Relaxed point defects in MgZn4O5 (P3m1)

Each is one defect in a periodic cell, named by the atoms that it adds and removes. Nearby atoms may have rearranged, and its site needn't be the most stable one. Unless it was free, the lattice is the bulk crystal's, which may come from another functional.

As in place of one O atom (AsMg18O89Zn72, charge +2, atomic moments summing to 0.7 μB), loosely relaxed in r2SCAN:
180
Lattice="9.7352 0 0 4.8676 8.4309 0 0 0 25.9006" pbc="T T T"
Mg 8.073 2.796 0.017
Mg 14.574 8.397 0.015
Mg 4.837 2.798 0.053
Mg 6.455 5.596 0.058
Mg 9.704 5.608 0.056
Mg 12.956 5.594 0.054
Mg 8.089 8.406 0.056
Mg 11.326 8.409 0.052
O 3.199 1.863 0.53
O 9.713 1.856 0.485
O 11.328 4.644 0.529
O 6.463 1.857 0.554
O 4.839 4.664 0.576
O 8.085 4.661 0.556
O 6.46 7.476 0.555
O 9.71 7.476 0.576
O 12.955 7.473 0.553
Zn 3.212 1.86 2.531
Zn 6.471 1.86 2.546
Zn 9.721 1.864 2.491
Zn 8.09 4.665 2.547
Zn 11.332 4.66 2.531
Zn 6.463 7.48 2.547
Zn 12.961 7.481 2.545
Zn 4.843 4.669 2.556
Zn 9.715 7.481 2.557
O 9.714 0.001 3.137
O 4.842 2.789 3.146
O 8.105 2.789 3.137
O 11.33 2.793 3.144
O 9.717 5.603 3.147
O 12.951 5.606 3.145
O 8.088 8.421 3.145
O 6.472 5.608 3.151
O 11.342 8.42 3.151
Mg 0.004 0.007 5.114
Mg 3.248 0.004 5.123
Mg 6.496 0.002 5.123
Mg 1.624 2.811 5.12
Mg 4.871 2.808 5.124
Mg 8.122 2.809 5.115
Mg 3.246 5.623 5.123
Mg 6.496 5.622 5.126
Mg 9.741 5.619 5.124
O 3.248 1.877 5.679
O 6.5 1.877 5.676
O 9.741 1.876 5.683
O 4.872 4.686 5.671
O 8.118 4.682 5.677
O 11.364 4.683 5.68
O 6.492 7.499 5.676
O 9.741 7.497 5.674
O 12.989 7.5 5.677
Zn 6.516 1.88 7.648
Zn 4.886 4.694 7.644
Zn 8.128 4.686 7.649
Zn 6.501 7.506 7.647
Zn 9.753 7.504 7.647
Zn 13 7.513 7.648
Zn 3.257 1.886 7.65
Zn 9.755 1.884 7.652
Zn 11.376 4.688 7.652
O 0.017 0.014 8.288
O 3.26 0.008 8.263
O 6.507 0.009 8.28
O 1.638 2.819 8.29
O 4.891 2.819 8.256
O 8.134 2.817 8.286
O 3.265 5.637 8.257
O 6.51 5.632 8.269
O 9.75 5.63 8.263
Zn 0.039 0.036 10.247
Zn 3.284 0.013 10.221
Zn 6.528 0.024 10.243
Zn 4.925 2.836 10.215
Zn 8.158 2.831 10.247
Zn 6.532 5.648 10.231
Zn 3.296 5.665 10.216
Zn 9.765 5.655 10.222
Zn 1.656 2.832 10.257
O 3.299 1.892 10.836
O 11.4 4.727 10.835
O 6.535 1.898 10.893
O 9.771 1.898 10.925
O 4.906 4.708 10.855
O 8.153 4.707 10.887
O 6.526 7.521 10.888
O 9.774 7.521 10.888
O 13.023 7.528 10.893
Zn 3.359 1.865 12.772
Zn 6.569 1.903 12.844
Zn 4.925 4.72 12.804
Zn 8.174 4.726 12.838
Zn 11.407 4.793 12.771
Zn 6.549 7.53 12.839
Zn 9.803 7.537 12.845
Zn 13.046 7.556 12.844
Zn 9.8 1.909 12.88
O 1.736 2.879 13.369
O 3.303 0.031 13.493
O 6.556 0.041 13.524
O 4.938 2.849 13.471
O 3.313 5.669 13.469
O 6.539 5.652 13.477
O 9.79 5.661 13.496
O 0.068 0.042 13.573
O 8.181 2.854 13.556
Zn 2.087 3.1 15.21
Zn 5.01 2.858 15.42
Zn 6.516 5.64 15.429
Zn 3.362 5.734 15.418
Zn 3.32 0.002 15.451
Zn 6.569 0.054 15.488
Zn 8.065 3.036 15.487
Zn 9.776 5.695 15.455
Zn 5.02 8.287 15.513
O 3.385 1.913 16.031
O 11.465 4.812 16.037
O 6.581 1.933 16.149
O 4.906 4.709 16.107
O 9.821 7.553 16.134
O 8.138 4.846 16.162
O 6.635 7.44 16.163
O 13.06 7.549 16.155
As 10.039 2.055 16.511
Zn 3.221 1.81 17.995
O 11.036 2.629 18.05
Zn 11.291 4.7 17.997
Zn 6.426 1.864 18.126
Zn 4.836 4.666 18.087
Zn 8.069 4.677 18.124
Zn 12.938 7.436 18.129
Zn 6.464 7.453 18.125
Zn 9.71 7.479 18.101
O 3.21 0.001 18.72
O 4.756 2.783 18.711
O 12.903 5.533 18.715
O 9.717 5.592 18.721
O 11.34 8.421 18.735
O 6.44 5.586 18.763
O 7.957 2.856 18.899
O 4.829 8.257 18.905
Zn 9.504 1.728 19.044
Zn 4.793 2.787 20.699
Zn 6.436 5.588 20.74
Zn 9.683 5.615 20.705
Zn 12.925 5.563 20.7
Zn 8.08 8.387 20.704
Zn 11.302 8.397 20.722
Zn 7.898 2.885 20.917
Zn 4.822 8.201 20.919
O 9.637 1.812 21.165
O 3.203 1.819 21.341
Zn 11.307 2.779 21.298
O 4.81 4.648 21.332
O 11.29 4.671 21.339
O 9.689 7.467 21.333
O 6.369 1.819 21.381
O 8.078 4.724 21.4
O 6.508 7.44 21.399
O 12.871 7.41 21.383
Zn 4.827 4.657 23.33
Zn 9.698 7.469 23.326
Zn 3.266 1.8 23.379
Zn 6.4 1.824 23.381
Zn 9.61 1.797 23.375
Zn 8.065 4.695 23.395
Zn 11.305 4.733 23.377
Zn 6.485 7.436 23.394
Zn 12.899 7.431 23.382
O 11.285 2.765 23.773
O 8.047 2.786 23.906
O 14.556 8.379 23.903
O 4.814 2.801 23.968
O 6.43 5.579 23.978
O 9.689 5.613 23.971
O 12.947 5.57 23.968
O 8.087 8.391 23.972
O 11.308 8.395 23.969
Mg 11.328 2.789 25.841

Ge in place of one O atom (GeMg18O89Zn72, charge -2), loosely relaxed in r2SCAN:
180
Lattice="9.7352 0 0 4.8676 8.4309 0 0 0 25.9006" pbc="T T T"
Mg 3.25 0 0.046
Mg 6.488 0 0.046
Mg 1.627 2.814 0.028
Mg 4.869 2.816 0.047
Mg 8.11 2.813 0.027
Mg 3.249 5.62 0.046
Mg 6.489 5.62 0.045
Mg 9.736 5.626 0.046
Mg 4.869 8.427 0.026
O 3.246 1.877 0.615
O 6.493 1.876 0.614
O 9.737 1.875 0.591
O 4.87 4.686 0.628
O 8.115 4.684 0.613
O 11.36 4.684 0.614
O 6.491 7.497 0.612
O 9.737 7.496 0.628
O 12.983 7.497 0.613
Zn 3.242 1.873 2.585
Zn 6.49 1.873 2.585
Zn 9.734 1.872 2.558
Zn 4.866 4.683 2.599
Zn 8.112 4.681 2.582
Zn 11.356 4.681 2.584
Zn 6.487 7.494 2.582
Zn 9.733 7.492 2.599
Zn 12.981 7.494 2.583
O 3.24 0.001 3.208
O 6.493 0.001 3.207
O 9.735 0.005 3.202
O 4.867 2.805 3.21
O 8.118 2.807 3.203
O 11.351 2.806 3.204
O 6.494 5.622 3.207
O 9.735 5.615 3.208
O 12.976 5.622 3.208
Mg 3.24 0.004 5.176
Mg 6.497 0.003 5.175
Mg 9.737 0.006 5.17
Mg 4.869 2.804 5.179
Mg 8.119 2.807 5.171
Mg 11.355 2.808 5.173
Mg 6.497 5.622 5.176
Mg 9.737 5.613 5.176
Mg 12.977 5.623 5.178
O 3.242 1.876 5.718
O 6.499 1.876 5.713
O 9.738 1.874 5.732
O 4.87 4.684 5.688
O 8.115 4.678 5.714
O 11.359 4.679 5.716
O 6.487 7.497 5.714
O 9.737 7.494 5.685
O 12.988 7.498 5.712
Zn 3.23 1.876 7.71
Zn 6.505 1.875 7.704
Zn 9.736 1.871 7.724
Zn 4.868 4.68 7.67
Zn 8.112 4.667 7.705
Zn 11.356 4.668 7.708
Zn 6.475 7.498 7.705
Zn 9.731 7.489 7.665
Zn 12.993 7.5 7.702
O 4.87 2.811 8.243
O 3.25 5.617 8.244
O 6.486 5.616 8.247
O 9.734 5.624 8.249
O 8.116 8.424 8.248
O 11.351 8.423 8.244
O 9.735 0.003 8.316
O 8.118 2.806 8.316
O 11.353 2.807 8.318
Zn 4.88 2.823 10.238
Zn 3.261 5.625 10.238
Zn 6.493 5.622 10.242
Zn 9.738 5.637 10.243
Zn 8.129 8.425 10.241
Zn 11.343 8.422 10.237
Zn 9.744 0.033 10.34
Zn 8.144 2.801 10.339
Zn 11.348 2.804 10.343
O 3.274 1.863 10.805
O 6.481 1.859 10.805
O 4.874 4.688 10.829
O 8.12 4.706 10.815
O 11.364 4.713 10.806
O 6.513 7.489 10.815
O 12.965 7.494 10.806
O 9.736 7.494 10.867
O 9.746 1.88 10.967
Zn 3.284 1.843 12.802
Zn 6.458 1.835 12.798
Zn 4.87 4.689 12.829
Zn 8.118 4.72 12.815
Zn 11.352 4.732 12.804
Zn 6.523 7.482 12.814
Zn 12.93 7.491 12.798
Zn 9.72 7.484 12.88
Zn 9.752 1.889 13.079
O 1.732 2.873 13.308
O 8.023 2.852 13.32
O 4.859 8.339 13.323
O 4.877 2.82 13.423
O 3.256 5.629 13.424
O 6.487 5.62 13.432
O 3.243 0 13.467
O 9.735 5.618 13.467
O 11.341 8.423 13.469
Zn 7.875 2.87 15.327
Zn 1.892 2.957 15.339
Zn 4.8 8.203 15.326
Zn 4.89 2.863 15.414
Zn 3.291 5.624 15.415
Zn 6.508 5.635 15.427
Zn 3.207 0.024 15.489
Zn 9.737 5.573 15.49
Zn 11.34 8.427 15.492
O 3.392 1.879 16.095
O 6.373 1.855 16.104
Ge 9.787 1.912 16.12
O 4.892 4.706 16.072
O 8.07 4.712 16.084
O 11.435 4.799 16.094
O 12.904 7.414 16.104
O 6.49 7.451 16.083
O 9.701 7.473 16.071
Zn 3.205 1.896 18.056
Zn 6.503 1.88 18.072
Zn 8.108 4.631 18.059
Zn 11.357 4.636 18.057
Zn 4.87 4.688 18.066
Zn 6.443 7.517 18.058
Zn 9.712 7.479 18.051
Zn 12.992 7.504 18.072
Zn 9.726 1.865 18.408
O 3.229 0.004 18.706
O 4.862 2.816 18.716
O 3.244 5.615 18.717
O 6.495 5.624 18.711
O 9.731 5.603 18.707
O 11.34 8.422 18.709
O 1.692 2.849 18.89
O 8.031 2.837 18.884
O 4.85 8.345 18.885
Zn 3.247 0.003 20.672
Zn 4.868 2.814 20.673
Zn 3.247 5.621 20.673
Zn 6.497 5.624 20.671
Zn 9.739 5.622 20.672
Zn 11.352 8.43 20.674
Zn 1.66 2.832 20.817
Zn 8.08 2.83 20.815
Zn 4.868 8.392 20.816
O 4.872 4.688 21.344
O 9.732 7.493 21.339
O 3.279 1.855 21.38
O 6.459 1.853 21.376
O 9.737 1.874 21.377
O 8.117 4.719 21.377
O 11.358 4.722 21.38
O 6.524 7.48 21.377
O 12.946 7.479 21.375
Zn 3.26 1.863 23.329
Zn 6.47 1.862 23.326
Zn 9.733 1.871 23.336
Zn 4.867 4.684 23.305
Zn 8.112 4.702 23.327
Zn 11.356 4.703 23.329
Zn 6.506 7.483 23.327
Zn 9.732 7.492 23.299
Zn 12.96 7.482 23.326
O 1.629 2.814 23.971
O 4.867 2.82 23.993
O 8.103 2.814 23.969
O 3.253 5.615 23.993
O 6.483 5.616 23.993
O 9.734 5.63 23.993
O 4.866 8.42 23.969
O 8.12 8.426 23.993
O 11.347 8.426 23.993

Ge in place of one O atom (GeMg18O89Zn72, atomic moments summing to 1.4 μB), loosely relaxed in r2SCAN:
180
Lattice="9.7352 0 0 4.8676 8.4309 0 0 0 25.9006" pbc="T T T"
Mg 1.622 2.81 0
Mg 4.865 2.813 0.031
Mg 8.111 2.81 0.002
Mg 3.247 5.618 0.026
Mg 6.485 5.62 0.03
Mg 9.736 5.623 0.031
Mg 4.866 8.43 0
Mg 8.113 8.429 0.025
Mg 11.355 8.427 0.03
O 3.24 1.874 0.573
O 6.492 1.875 0.572
O 9.735 1.873 0.56
O 4.867 4.684 0.586
O 8.112 4.681 0.572
O 11.359 4.68 0.574
O 6.486 7.497 0.574
O 9.734 7.495 0.586
O 12.984 7.495 0.574
Zn 3.235 1.868 2.544
Zn 6.487 1.869 2.544
Zn 9.729 1.867 2.534
Zn 8.106 4.676 2.544
Zn 11.353 4.676 2.545
Zn 6.481 7.49 2.545
Zn 12.978 7.489 2.545
Zn 4.861 4.679 2.553
Zn 9.729 7.49 2.552
O 9.731 -0.001 3.172
O 4.862 2.802 3.17
O 8.111 2.805 3.169
O 11.349 2.804 3.171
O 6.488 5.618 3.172
O 9.73 5.614 3.17
O 12.973 5.617 3.175
O 8.105 8.427 3.173
O 11.356 8.428 3.171
Mg -0.001 -0.001 5.136
Mg 1.62 2.806 5.134
Mg 4.867 2.804 5.136
Mg 8.114 2.806 5.132
Mg 6.491 5.618 5.138
Mg 9.734 5.616 5.134
Mg 12.977 5.618 5.141
Mg 8.11 8.429 5.138
Mg 11.36 8.429 5.136
O 3.242 1.873 5.695
O 6.494 1.872 5.694
O 9.735 1.872 5.702
O 4.868 4.68 5.687
O 8.114 4.678 5.694
O 11.355 4.678 5.695
O 6.487 7.492 5.696
O 9.736 7.492 5.686
O 12.983 7.494 5.696
Zn 3.229 1.869 7.668
Zn 6.496 1.869 7.668
Zn 9.729 1.866 7.676
Zn 4.861 4.673 7.66
Zn 8.107 4.668 7.667
Zn 11.347 4.668 7.669
Zn 6.475 7.489 7.67
Zn 9.731 7.487 7.657
Zn 12.984 7.493 7.671
O 4.864 2.8 8.264
O 8.111 2.803 8.305
O 11.349 2.802 8.303
O 3.239 5.612 8.259
O 6.484 5.609 8.263
O 9.728 5.617 8.267
O 8.109 8.422 8.261
O 11.352 8.425 8.268
O 14.599 8.429 8.305
Zn 4.875 2.81 10.241
Zn 3.249 5.614 10.237
Zn 6.492 5.609 10.242
Zn 9.735 5.628 10.245
Zn 8.126 8.427 10.238
Zn 11.353 8.43 10.247
Zn 0.004 0.007 10.3
Zn 1.615 2.798 10.296
Zn 8.126 2.8 10.297
O 6.511 7.483 10.842
O 12.967 7.483 10.849
O 3.26 1.865 10.859
O 6.485 1.867 10.875
O 9.737 1.872 10.937
O 4.867 4.678 10.863
O 8.118 4.688 10.869
O 11.356 4.691 10.854
O 9.738 7.493 10.887
Zn 3.273 1.842 12.833
Zn 4.857 4.673 12.844
Zn 8.121 4.707 12.846
Zn 11.349 4.715 12.828
Zn 6.529 7.471 12.819
Zn 12.944 7.47 12.828
Zn 6.469 1.851 12.854
Zn 9.737 7.489 12.878
Zn 9.73 1.854 12.95
O 1.67 2.834 13.412
O 4.869 8.346 13.362
O 4.865 2.808 13.492
O 8.068 2.833 13.461
O 3.244 5.607 13.478
O 6.48 5.605 13.458
O 9.737 5.616 13.502
O 8.116 8.423 13.498
O 11.359 8.425 13.499
Zn 4.946 8.241 15.342
Zn 1.918 2.953 15.351
Zn 7.877 3.008 15.422
Zn 6.457 5.627 15.437
Zn 6.531 0.007 15.496
Zn 4.89 2.822 15.476
Zn 3.278 5.641 15.461
Zn 9.744 5.616 15.503
Zn 8.119 8.419 15.499
O 3.328 1.864 16.131
O 6.445 1.874 16.134
O 4.867 4.679 16.107
O 11.411 4.736 16.112
O 8.068 4.806 16.135
O 6.556 7.418 16.129
O 9.768 7.502 16.095
O 13.001 7.463 16.104
Ge 9.746 1.918 16.276
Zn 3.228 1.871 18.121
Zn 6.497 1.885 18.126
Zn 4.865 4.684 18.106
Zn 8.097 4.673 18.114
Zn 11.356 4.671 18.105
Zn 6.469 7.499 18.103
Zn 9.736 7.49 18.076
Zn 13.002 7.505 18.093
Zn 9.692 1.93 18.641
O 4.856 2.812 18.727
O 6.474 5.627 18.736
O 9.734 5.617 18.716
O 12.98 5.627 18.719
O 8.112 8.424 18.717
O 11.364 8.429 18.713
O 4.866 8.402 18.844
O 1.683 2.847 18.86
O 8.001 2.875 18.924
Zn 6.488 0 20.694
Zn 4.87 2.816 20.7
Zn 3.253 5.626 20.694
Zn 6.488 5.628 20.702
Zn 9.739 5.632 20.695
Zn 8.123 8.428 20.696
Zn 1.682 2.849 20.832
Zn 4.869 8.388 20.823
Zn 8.044 2.865 20.888
O 9.734 1.89 21.308
O 4.868 4.686 21.337
O 9.74 7.498 21.332
O 6.451 1.85 21.376
O 3.274 1.855 21.359
O 8.117 4.746 21.382
O 11.361 4.726 21.358
O 6.517 7.49 21.357
O 12.957 7.486 21.354
Zn 3.259 1.86 23.329
Zn 6.462 1.856 23.344
Zn 9.73 1.873 23.316
Zn 4.864 4.681 23.315
Zn 8.111 4.713 23.349
Zn 11.356 4.705 23.328
Zn 6.503 7.484 23.327
Zn 9.733 7.492 23.309
Zn 12.959 7.48 23.326
O 8.105 2.813 23.93
O 11.357 2.812 23.927
O 14.599 8.429 23.927
O 4.86 2.817 23.969
O 3.25 5.616 23.963
O 6.477 5.62 23.968
O 9.739 5.631 23.97
O 8.117 8.425 23.962
O 11.35 8.42 23.968

Ge in place of one O atom (GeMg18O89Zn72, charge +2), loosely relaxed in r2SCAN:
180
Lattice="9.7352 0 0 4.8676 8.4309 0 0 0 25.9006" pbc="T T T"
Mg 8.092 2.811 0.017
Mg 12.975 5.616 0.047
Mg 14.593 8.424 0.016
Mg 4.853 2.814 0.059
Mg 6.471 5.619 0.055
Mg 9.72 5.626 0.052
Mg 8.103 8.426 0.053
Mg 11.344 8.427 0.055
O 3.214 1.88 0.537
O 9.73 1.879 0.501
O 11.346 4.667 0.528
O 6.481 1.874 0.558
O 4.855 4.683 0.573
O 8.1 4.679 0.552
O 6.476 7.497 0.559
O 9.724 7.495 0.573
O 12.975 7.493 0.554
Zn 3.223 1.871 2.535
Zn 6.484 1.871 2.547
Zn 9.733 1.874 2.502
Zn 8.101 4.674 2.542
Zn 11.347 4.67 2.526
Zn 6.477 7.494 2.545
Zn 12.976 7.491 2.542
Zn 4.855 4.679 2.552
Zn 9.725 7.49 2.553
O 9.726 0.009 3.142
O 4.853 2.8 3.147
O 8.114 2.802 3.143
O 11.343 2.806 3.149
O 6.483 5.618 3.148
O 9.729 5.611 3.142
O 12.963 5.616 3.145
O 11.353 8.427 3.148
O 3.234 0 3.151
Mg 3.245 0.002 5.128
Mg 6.491 -0.001 5.118
Mg 9.734 0.004 5.116
Mg 1.622 2.808 5.122
Mg 4.865 2.807 5.123
Mg 8.117 2.809 5.118
Mg 6.49 5.621 5.12
Mg 9.737 5.616 5.116
Mg 12.975 5.619 5.12
O 3.245 1.875 5.688
O 6.494 1.873 5.676
O 9.737 1.874 5.685
O 4.867 4.686 5.674
O 8.114 4.685 5.68
O 11.357 4.682 5.685
O 6.488 7.495 5.678
O 9.739 7.491 5.678
O 12.981 7.494 5.678
Zn 6.497 1.868 7.644
Zn 4.867 4.687 7.645
Zn 8.113 4.688 7.65
Zn 6.485 7.492 7.647
Zn 9.744 7.485 7.649
Zn 12.979 7.492 7.647
Zn 3.249 1.873 7.661
Zn 9.741 1.872 7.654
Zn 11.353 4.676 7.654
O 6.492 0 8.283
O 1.626 2.808 8.285
O 4.881 2.814 8.264
O 8.114 2.814 8.268
O 6.489 5.62 8.278
O 9.736 5.618 8.288
O 12.978 5.619 8.271
O 4.865 8.427 8.274
O 8.117 8.419 8.26
Zn 6.504 0.01 10.245
Zn 4.917 2.832 10.222
Zn 8.125 2.832 10.225
Zn 3.246 5.622 10.232
Zn 6.493 5.627 10.241
Zn 4.869 8.429 10.235
Zn 8.129 8.403 10.219
Zn 1.641 2.815 10.255
Zn 9.746 5.623 10.252
O 3.294 1.86 10.794
O 6.521 1.882 10.899
O 9.733 1.877 10.855
O 4.869 4.693 10.89
O 8.115 4.693 10.901
O 11.365 4.689 10.891
O 6.498 7.503 10.882
O 9.751 7.497 10.901
O 12.986 7.491 10.892
Zn 3.42 1.839 12.714
Zn 9.721 1.881 12.797
Zn 4.854 4.703 12.847
Zn 6.5 7.512 12.832
Zn 12.969 7.472 12.848
Zn 6.561 1.876 12.852
Zn 8.106 4.716 12.853
Zn 11.368 4.655 12.853
Zn 9.767 7.489 12.853
O 1.729 2.731 13.299
O 3.257 0.009 13.527
O 6.507 0.013 13.524
O 9.726 0.009 13.481
O 4.94 2.825 13.483
O 6.473 5.646 13.496
O 9.755 5.612 13.512
O 12.959 5.611 13.546
O 8.164 2.843 13.58
Zn 1.857 1.917 15.02
Zn 4.956 2.826 15.443
Zn 4.942 8.415 15.432
Zn 6.581 0.034 15.487
Zn 7.989 3.056 15.507
Zn 12.923 5.572 15.5
Zn 6.354 5.701 15.452
Zn 9.697 5.656 15.459
Zn 8.26 8.252 15.499
O 3.492 1.725 16.065
O 6.59 1.903 16.149
O 4.815 4.672 16.135
O 7.995 4.911 16.141
O 6.529 7.531 16.146
O 13.07 7.501 16.126
O 11.246 4.592 16.212
O 9.891 7.458 16.171
Ge 10.264 2.974 16.595
Zn 3.261 1.848 18.014
Zn 6.457 1.884 18.13
Zn 4.878 4.686 18.114
Zn 8.084 4.693 18.115
Zn 6.49 7.496 18.121
Zn 9.734 7.526 18.142
Zn 12.989 7.535 18.11
O 11.208 2.784 18.263
Zn 11.367 4.848 18.266
O 3.233 0.025 18.735
O 4.808 2.814 18.723
O 6.502 0.015 18.754
O 6.47 5.635 18.764
O 9.693 5.649 18.776
O 3.275 5.658 18.765
O 4.874 8.394 18.823
O 7.98 2.874 18.902
Zn 9.614 1.862 19.006
Zn 3.241 0.003 20.718
Zn 6.471 0.008 20.746
Zn 4.825 2.825 20.704
Zn 6.476 5.631 20.742
Zn 3.262 5.635 20.762
Zn 9.689 5.654 20.76
Zn 7.922 2.897 20.904
Zn 4.862 8.281 20.851
O 9.681 1.872 21.175
Zn 11.356 2.843 21.264
O 4.86 4.68 21.343
O 11.338 4.735 21.335
O 9.719 7.514 21.344
O 3.235 1.864 21.355
O 6.39 1.854 21.396
O 8.094 4.739 21.405
O 6.523 7.488 21.384
O 12.932 7.487 21.389
Zn 4.859 4.679 23.337
Zn 9.722 7.5 23.333
Zn 3.284 1.838 23.388
Zn 9.646 1.843 23.35
Zn 6.433 1.851 23.388
Zn 8.084 4.718 23.391
Zn 11.335 4.768 23.385
Zn 6.501 7.476 23.38
Zn 12.943 7.48 23.386
O 11.314 2.809 23.79
O 8.076 2.814 23.912
O 14.59 8.428 23.911
O 4.843 2.825 23.976
O 3.244 5.611 23.961
O 6.456 5.618 23.976
O 9.711 5.64 23.967
O 8.107 8.422 23.97
O 11.335 8.42 23.975
Mg 11.344 2.81 25.847

Ge in place of one O atom (GeMg18O89Zn72, charge +4), relaxed in r2SCAN:
180
Lattice="9.7352 0 0 4.8676 8.4309 0 0 0 25.9006" pbc="T T T"
Mg 1.671 2.849 0.034
Mg 8.073 2.851 0.035
Mg 3.266 5.646 0.04
Mg 6.477 5.647 0.035
Mg 4.87 2.844 0.138
Mg 9.74 5.644 0.082
Mg 4.872 8.389 0.076
Mg 8.111 8.416 0.081
Mg 11.368 8.415 0.084
O 9.74 1.899 0.351
O 3.245 1.872 0.523
O 6.499 1.873 0.52
O 8.105 4.706 0.509
O 11.375 4.705 0.51
O 4.874 4.719 0.565
O 6.495 7.497 0.568
O 9.74 7.507 0.563
O 12.986 7.497 0.569
Zn 3.24 1.869 2.544
Zn 6.495 1.87 2.542
Zn 9.736 1.892 2.479
Zn 8.105 4.708 2.532
Zn 11.366 4.707 2.532
Zn 4.869 4.711 2.554
Zn 6.493 7.492 2.556
Zn 9.735 7.506 2.556
Zn 12.979 7.493 2.556
O 3.244 0.008 3.122
O 6.493 0.009 3.121
O 9.737 0.037 3.075
O 4.868 2.817 3.084
O 8.128 2.819 3.064
O 11.345 2.819 3.066
O 6.496 5.626 3.134
O 9.737 5.623 3.103
O 12.978 5.626 3.134
Mg 3.248 0.003 5.103
Mg 6.494 0.003 5.103
Mg 9.739 0.012 5.072
Mg 4.871 2.814 5.078
Mg 8.121 2.815 5.066
Mg 11.357 2.815 5.067
Mg 3.248 5.623 5.111
Mg 6.494 5.623 5.112
Mg 9.739 5.621 5.091
O 3.245 1.883 5.622
O 6.499 1.884 5.621
O 9.739 1.882 5.624
O 4.872 4.682 5.635
O 8.12 4.682 5.631
O 11.359 4.682 5.632
O 6.487 7.503 5.631
O 9.739 7.495 5.633
O 12.992 7.502 5.63
Zn 3.236 1.87 7.599
Zn 6.49 1.871 7.598
Zn 9.73 1.869 7.6
Zn 4.863 4.675 7.608
Zn 8.109 4.673 7.606
Zn 11.351 4.672 7.607
Zn 6.478 7.488 7.605
Zn 9.73 7.483 7.606
Zn 12.984 7.489 7.604
O 1.617 2.801 8.238
O 4.864 2.799 8.225
O 8.109 2.802 8.237
O 6.486 5.615 8.232
O 9.731 5.612 8.235
O 12.975 5.615 8.231
O 8.106 8.425 8.22
O 11.356 8.425 8.219
O 14.599 8.429 8.238
Zn 0.001 -0.001 10.196
Zn 1.625 2.803 10.198
Zn 4.868 2.804 10.183
Zn 8.111 2.803 10.197
Zn 3.249 5.619 10.195
Zn 6.487 5.619 10.196
Zn 9.736 5.618 10.197
Zn 8.114 8.426 10.178
Zn 11.359 8.425 10.178
O 8.11 4.678 10.845
O 11.361 4.678 10.846
O 9.736 7.495 10.849
O 3.248 1.864 10.856
O 6.486 1.863 10.854
O 9.735 1.87 10.862
O 4.867 4.672 10.852
O 6.491 7.495 10.857
O 12.98 7.494 10.857
Zn 3.262 1.824 12.793
Zn 6.456 1.823 12.79
Zn 9.725 1.853 12.798
Zn 4.86 4.649 12.797
Zn 8.1 4.682 12.782
Zn 11.358 4.68 12.783
Zn 6.495 7.482 12.798
Zn 9.728 7.48 12.795
Zn 12.963 7.48 12.798
O 1.617 2.782 13.476
O 4.862 2.783 13.519
O 8.102 2.785 13.474
O 3.247 5.605 13.48
O 6.478 5.606 13.477
O 9.731 5.598 13.45
O 8.112 8.404 13.518
O 11.349 8.403 13.515
O 14.598 8.429 13.52
Zn 1.883 2.885 15.34
Zn 7.819 2.913 15.333
Zn 3.283 5.622 15.414
Zn 6.446 5.63 15.411
Zn 9.738 5.604 15.375
Zn 4.868 8.288 15.417
Zn 4.864 2.773 15.466
Zn 8.141 8.37 15.462
Zn 11.333 8.372 15.458
O 4.867 4.648 16.134
O 8.103 4.676 16.055
O 11.364 4.661 16.06
O 6.489 7.474 16.149
O 12.981 7.471 16.147
O 3.252 1.817 16.165
O 6.478 1.818 16.162
O 9.738 7.413 16.181
Ge 9.743 1.672 17.528
Zn 8.033 4.695 17.975
Zn 11.435 4.685 17.983
Zn 3.25 1.79 18.136
Zn 6.485 1.791 18.132
Zn 4.865 4.615 18.097
Zn 6.515 7.43 18.11
Zn 9.734 7.403 18.132
Zn 12.95 7.431 18.109
O 8.363 2.644 18.395
O 11.108 2.646 18.42
O 9.734 0.127 18.611
O 3.247 5.566 18.749
O 6.485 5.566 18.746
O 4.868 2.743 18.76
O 9.734 5.351 18.833
O 8.123 8.353 18.764
O 11.346 8.357 18.765
Zn 9.716 3.369 19.735
Zn 9.739 0.081 20.673
Zn 4.871 2.813 20.748
Zn 3.263 5.621 20.745
Zn 6.487 5.617 20.742
Zn 8.107 8.425 20.75
Zn 11.374 8.429 20.75
Zn 9.745 5.733 20.854
O 9.736 2.012 21.192
O 4.874 4.674 21.34
O 8.146 4.68 21.338
O 6.449 7.52 21.286
O 13.03 7.523 21.291
O 11.342 4.69 21.354
O 9.739 7.543 21.39
O 3.34 1.809 21.457
O 6.396 1.809 21.465
Zn 1.746 2.778 21.637
Zn 7.992 2.771 21.654
Zn 4.869 4.702 23.336
Zn 6.48 7.51 23.3
Zn 12.992 7.508 23.305
Zn 8.102 4.829 23.44
Zn 11.376 4.826 23.446
Zn 9.736 7.525 23.395
Zn 3.383 1.795 23.515
Zn 6.348 1.793 23.526
Zn 9.738 1.844 23.81
O 1.664 2.84 23.812
O 8.073 2.843 23.811
O 3.28 5.66 23.938
O 6.462 5.66 23.932
O 4.866 2.881 24.043
O 9.738 5.654 23.975
O 4.87 8.399 23.952
O 8.091 8.383 23.983
O 11.382 8.381 23.987
